Relaxed crystal structures

Ge3Sb2Se3 (Pm-3m), relaxed in r2SCAN+D4:
{"group": "Pm-3m", "cell": {"a": 5.729}, "sites": [["Sb", "1a", 0, 0, 0], ["Sb", "1b", 0.5, 0.5, 0.5], ["Ge", "3c", 0, 0.5, 0.5], ["Se", "3d", 0.5, 0, 0]]}

Hg3Sb2Se3 (R3m), relaxed in r2SCAN+D4:
{"group": "R3m", "cell": {"a": 4.322, "c": 43.993}, "sites": [["Se", "3a", 0, 0, 0], ["Hg", "3a", 0, 0, 0.3565], ["Se", "3a", 0, 0, 0.4169], ["Hg", "3a", 0, 0, 0.7709], ["Se", "3a", 0, 0, 0.8316], ["Hg", "3a", 0, 0, 0.1866], ["Sb", "3a", 0, 0, 0.2503], ["Sb", "3a", 0, 0, 0.6175]]}

HgSbSe (R-3m), relaxed in r2SCAN+D4:
{"group": "R-3m", "cell": {"a": 4.247, "c": 34.533}, "sites": [["Sb", "3a", 0, 0, 0], ["Sb", "3b", 0, 0, 0.5], ["Se", "6c", 0, 0, 0.2889], ["Hg", "6c", 0, 0, 0.2118]]}

Hg3Sb2Se3 (R3m), relaxed in r2SCAN+D4:
{"group": "R3m", "cell": {"a": 4.361, "c": 42.903}, "sites": [["Sb", "3a", 0, 0, 0], ["Hg", "3a", 0, 0, 0.3648], ["Se", "3a", 0, 0, 0.4266], ["Hg", "3a", 0, 0, 0.7806], ["Se", "3a", 0, 0, 0.8428], ["Hg", "3a", 0, 0, 0.1967], ["Se", "3a", 0, 0, 0.259], ["Sb", "3a", 0, 0, 0.6249]]}

Hg3Sb2Se3 (R3m), relaxed in r2SCAN+D4:
{"group": "R3m", "cell": {"a": 4.414, "c": 42.554}, "sites": [["Se", "3a", 0, 0, 0], ["Hg", "3a", 0, 0, 0.3652], ["Sb", "3a", 0, 0, 0.4287], ["Hg", "3a", 0, 0, 0.7828], ["Se", "3a", 0, 0, 0.8477], ["Hg", "3a", 0, 0, 0.1983], ["Se", "3a", 0, 0, 0.2639], ["Sb", "3a", 0, 0, 0.6278]]}

Ge2Sb4Se3 (R-3m), relaxed in r2SCAN+D4:
{"group": "R-3m", "cell": {"a": 4.083, "c": 52.234}, "sites": [["Se", "3a", 0, 0, 0], ["Sb", "6c", 0, 0, 0.3687], ["Se", "6c", 0, 0, 0.2688], ["Sb", "6c", 0, 0, 0.1201], ["Ge", "6c", 0, 0, 0.4767]]}

Ge2Sb4Se3 (R-3m), relaxed in r2SCAN+rVV10:
{"group": "R-3m", "cell": {"a": 4.087, "c": 51.6}, "sites": [["Se", "3a", 0, 0, 0], ["Sb", "6c", 0, 0, 0.369], ["Se", "6c", 0, 0, 0.2681], ["Sb", "6c", 0, 0, 0.1195], ["Ge", "6c", 0, 0, 0.4764]]}

HgSbSe (R-3m), relaxed in r2SCAN+rVV10:
{"group": "R-3m", "cell": {"a": 4.345, "c": 34.773}, "sites": [["Sb", "6c", 0, 0, 0.3549], ["Hg", "6c", 0, 0, 0.4425], ["Se", "6c", 0, 0, 0.1265]]}

ZnSbSe (R3m), relaxed in r2SCAN+D4:
{"group": "R3m", "cell": {"a": 4.239, "c": 30.238}, "sites": [["Se", "3a", 0, 0, 0], ["Zn", "3a", 0, 0, 0.6999], ["Sb", "3a", 0, 0, 0.7842], ["Zn", "3a", 0, 0, 0.4726], ["Se", "3a", 0, 0, 0.5593], ["Sb", "3a", 0, 0, 0.2712]]}

Ga2Sb2Se3 (R3m), relaxed in r2SCAN+D4:
{"group": "R3m", "cell": {"a": 4.118, "c": 38.753}, "sites": [["Se", "3a", 0, 0, 0], ["Ga", "3a", 0, 0, 0.358], ["Sb", "3a", 0, 0, 0.4255], ["Ga", "3a", 0, 0, 0.7838], ["Se", "3a", 0, 0, 0.8447], ["Sb", "3a", 0, 0, 0.2224], ["Se", "3a", 0, 0, 0.5949]]}

GaSbSe (P3m1), relaxed in r2SCAN+D4:
{"group": "P3m1", "cell": {"a": 4.179, "c": 16.277}, "sites": [["Se", "1a", 0, 0, 0], ["Ga", "1b", "1/3", "2/3", 0.0561], ["Sb", "1b", "1/3", "2/3", 0.2173], ["Ga", "1c", "2/3", "1/3", 0.2756], ["Sb", "1c", "2/3", "1/3", 0.4366], ["Ga", "1a", 0, 0, 0.494], ["Se", "1a", 0, 0, 0.6398], ["Sb", "1b", "1/3", "2/3", 0.743], ["Se", "1c", "2/3", "1/3", 0.8346]]}
